Relaxed structures from a DFT study of N on Si's site next to N on Si's site in Si (Fd-3m)

They can include metastable forms, forms that only their symmetry keeps from distorting, and reference structures, such as a clean host or a free molecule. Many lattices were held, and may come from another functional. Learned potentials proposed many of the starting structures, and made any amorphous part.

A supercell with the defect (2 N and 62 Si atoms), relaxed in r2SCAN:
64
Lattice="10.8884 0 0 0 0 10.8885 0 -10.8885 0" pbc="T T T"
Si 6.008 -10.325 0.31
Si 0.796 -10.343 0.674
Si 3.398 -7.49 0.686
Si 8.843 -7.49 0.686
Si 0.659 -4.785 0.739
Si 5.99 -4.648 0.674
Si 8.842 -2.047 0.686
N 3.035 -2.41 1.049
Si 4.757 -8.963 1.906
Si 4.394 -3.287 1.925
Si 2.159 -1.051 1.924
Si 7.369 -0.688 1.906
Si 10.252 -8.918 2.013
Si 7.415 -6.081 2.013
Si 2.01 -6.175 2.074
Si 10.158 -3.434 2.074
Si 3.408 -10.343 3.286
Si 8.803 -10.236 3.329
Si 6.097 -7.529 3.33
Si 5.99 -2.036 3.287
Si 0.658 -7.546 3.425
Si 3.344 -4.785 3.425
Si 8.787 -4.786 3.426
Si 0.659 -2.1 3.424
Si 2.07 -8.918 4.72
Si 7.508 -8.825 4.702
Si 7.415 -3.374 4.721
Si 4.769 -6.121 4.759
Si 10.204 -6.128 4.769
Si 2.01 -3.434 4.815
Si 4.769 -0.676 4.758
Si 10.212 -0.675 4.758
Si 6.157 -10.176 6.074
Si 3.397 -7.49 6.13
Si 8.85 -7.482 6.12
Si 3.397 -2.046 6.13
Si 8.843 -2.048 6.13
Si 0.751 -10.236 6.168
Si 0.658 -4.785 6.186
Si 6.096 -4.693 6.168
Si 4.822 -8.825 7.464
Si 10.268 -8.825 7.463
Si 7.508 -6.065 7.463
Si 7.507 -0.622 7.464
Si 2.069 -6.081 7.558
Si 10.252 -3.375 7.559
Si 4.757 -3.267 7.602
Si 2.176 -0.686 7.602
Si 8.897 -10.176 8.815
Si 6.156 -7.436 8.815
Si 0.751 -7.53 8.875
Si 8.803 -4.693 8.875
Si 3.772 -10.324 8.963
Si 3.409 -4.647 8.982
Si 0.797 -2.034 8.982
Si 6.008 -1.672 8.964
N 5.131 -0.312 9.84
Si 7.507 -8.826 10.15
Si 2.177 -8.962 10.214
Si 4.769 -6.12 10.203
Si 10.212 -6.12 10.202
Si 7.37 -3.267 10.215
Si 10.212 -0.675 10.202
Si 2.159 -3.285 10.578

A supercell with the defect (2 N and 62 Si atoms), relaxed in HSE06:
64
Lattice="10.8884 0 0 0 0 10.8885 0 -10.8885 0" pbc="T T T"
Si 6.009 -10.323 0.305
Si 0.797 -10.346 0.674
Si 3.397 -7.491 0.686
Si 8.843 -7.49 0.686
Si 0.658 -4.786 0.741
Si 5.987 -4.647 0.674
Si 8.842 -2.047 0.686
N 3.035 -2.409 1.049
Si 4.757 -8.964 1.904
Si 4.388 -3.287 1.925
Si 2.158 -1.056 1.924
Si 7.368 -0.687 1.903
Si 10.253 -8.919 2.012
Si 7.414 -6.08 2.012
Si 2.008 -6.177 2.075
Si 10.156 -3.436 2.075
Si 3.408 -10.346 3.285
Si 8.802 -10.237 3.328
Si 6.095 -7.53 3.329
Si 5.987 -2.037 3.285
Si 0.657 -7.548 3.427
Si 3.341 -4.787 3.426
Si 8.784 -4.787 3.427
Si 0.658 -2.102 3.425
Si 2.071 -8.919 4.72
Si 7.509 -8.824 4.7
Si 7.413 -3.373 4.72
Si 4.769 -6.12 4.759
Si 10.204 -6.129 4.769
Si 2.008 -3.435 4.816
Si 4.768 -0.676 4.758
Si 10.212 -0.675 4.758
Si 6.157 -10.175 6.072
Si 3.397 -7.49 6.13
Si 8.85 -7.482 6.12
Si 3.397 -2.047 6.131
Si 8.843 -2.047 6.13
Si 0.753 -10.238 6.169
Si 0.657 -4.787 6.188
Si 6.095 -4.691 6.169
Si 4.825 -8.823 7.462
Si 10.27 -8.824 7.462
Si 7.509 -6.062 7.462
Si 7.508 -0.62 7.462
Si 2.07 -6.081 7.56
Si 10.252 -3.373 7.56
Si 4.758 -3.264 7.604
Si 2.18 -0.686 7.604
Si 8.898 -10.175 8.813
Si 6.158 -7.434 8.814
Si 0.752 -7.53 8.877
Si 8.802 -4.691 8.877
Si 3.779 -10.323 8.963
Si 3.409 -4.646 8.985
Si 0.798 -2.035 8.985
Si 6.008 -1.665 8.964
N 5.134 -0.309 9.838
Si 7.509 -8.823 10.147
Si 2.179 -8.964 10.214
Si 4.769 -6.12 10.203
Si 10.212 -6.12 10.202
Si 7.368 -3.264 10.215
Si 10.212 -0.675 10.202
Si 2.158 -3.286 10.584

A supercell with the defect (2 N and 62 Si atoms), relaxed in PBEsol:
64
Lattice="10.8884 0 0 0 0 10.8885 0 -10.8885 0" pbc="T T T"
Si 6.01 -10.323 0.306
Si 0.801 -10.346 0.676
Si 3.397 -7.49 0.686
Si 8.844 -7.489 0.69
Si 0.656 -4.788 0.74
Si 5.987 -4.644 0.676
Si 8.843 -2.047 0.686
N 3.029 -2.416 1.055
Si 4.759 -8.968 1.903
Si 4.389 -3.289 1.927
Si 2.156 -1.055 1.926
Si 7.364 -0.686 1.902
Si 10.254 -8.921 2.01
Si 7.412 -6.079 2.01
Si 2.008 -6.177 2.075
Si 10.156 -3.435 2.075
Si 3.405 -10.346 3.282
Si 8.8 -10.238 3.324
Si 6.095 -7.532 3.325
Si 5.987 -2.039 3.283
Si 0.655 -7.55 3.428
Si 3.344 -4.789 3.429
Si 8.783 -4.788 3.428
Si 0.656 -2.099 3.428
Si 2.072 -8.921 4.718
Si 7.51 -8.823 4.697
Si 7.412 -3.372 4.718
Si 4.775 -6.123 4.76
Si 10.205 -6.128 4.768
Si 2.008 -3.435 4.817
Si 4.768 -0.676 4.759
Si 10.209 -0.669 4.759
Si 6.158 -10.175 6.071
Si 3.392 -7.488 6.129
Si 8.85 -7.483 6.12
Si 8.845 -2.053 6.129
Si 3.398 -2.046 6.13
Si 0.754 -10.239 6.17
Si 0.656 -4.788 6.191
Si 6.094 -4.689 6.17
Si 4.823 -8.821 7.46
Si 10.272 -8.822 7.461
Si 7.511 -6.061 7.461
Si 7.51 -0.623 7.46
Si 2.072 -6.079 7.563
Si 10.255 -3.372 7.564
Si 4.761 -3.264 7.606
Si 2.179 -0.683 7.606
Si 8.899 -10.175 8.813
Si 6.158 -7.433 8.813
Si 0.754 -7.531 8.878
Si 8.8 -4.689 8.878
Si 3.777 -10.321 8.961
Si 3.407 -4.643 8.986
Si 0.802 -2.036 8.986
Si 6.01 -1.667 8.962
N 5.137 -0.306 9.833
Si 7.511 -8.822 10.148
Si 2.179 -8.966 10.212
Si 4.769 -6.121 10.203
Si 10.211 -6.121 10.198
Si 7.366 -3.264 10.213
Si 10.212 -0.675 10.203
Si 2.156 -3.288 10.583

A supercell with the defect (2 N and 62 Si atoms), relaxed in RPBE:
64
Lattice="10.8884 0 0 0 0 10.8885 0 -10.8885 0" pbc="T T T"
Si 6.009 -10.323 0.316
Si 0.798 -10.342 0.676
Si 3.398 -7.49 0.685
Si 8.843 -7.49 0.689
Si 0.658 -4.786 0.737
Si 5.991 -4.647 0.676
Si 8.843 -2.047 0.685
N 3.043 -2.402 1.041
Si 4.758 -8.965 1.907
Si 4.4 -3.289 1.928
Si 2.156 -1.044 1.927
Si 7.368 -0.686 1.907
Si 10.253 -8.919 2.011
Si 7.414 -6.08 2.011
Si 2.009 -6.176 2.074
Si 10.157 -3.435 2.074
Si 3.406 -10.342 3.285
Si 8.802 -10.238 3.327
Si 6.095 -7.53 3.328
Si 5.991 -2.039 3.286
Si 0.657 -7.548 3.426
Si 3.346 -4.787 3.427
Si 8.785 -4.787 3.427
Si 0.657 -2.097 3.426
Si 2.072 -8.919 4.72
Si 7.509 -8.824 4.7
Si 7.414 -3.372 4.72
Si 4.773 -6.122 4.76
Si 10.205 -6.128 4.768
Si 2.009 -3.434 4.816
Si 4.768 -0.676 4.758
Si 10.21 -0.671 4.76
Si 6.157 -10.176 6.073
Si 3.393 -7.488 6.129
Si 8.85 -7.483 6.12
Si 8.845 -2.051 6.129
Si 3.398 -2.046 6.13
Si 0.752 -10.238 6.169
Si 0.657 -4.786 6.189
Si 6.094 -4.691 6.169
Si 4.82 -8.823 7.462
Si 10.27 -8.823 7.462
Si 7.509 -6.063 7.462
Si 7.508 -0.625 7.462
Si 2.071 -6.08 7.561
Si 10.253 -3.373 7.562
Si 4.76 -3.269 7.603
Si 2.175 -0.683 7.603
Si 8.897 -10.176 8.814
Si 6.157 -7.435 8.814
Si 0.752 -7.53 8.877
Si 8.802 -4.691 8.878
Si 3.767 -10.322 8.961
Si 3.408 -4.646 8.982
Si 0.798 -2.036 8.982
Si 6.01 -1.678 8.962
N 5.123 -0.32 9.847
Si 2.175 -8.963 10.212
Si 7.508 -8.825 10.151
Si 4.769 -6.12 10.203
Si 10.211 -6.121 10.199
Si 7.369 -3.269 10.213
Si 10.212 -0.675 10.203
Si 2.157 -3.287 10.572
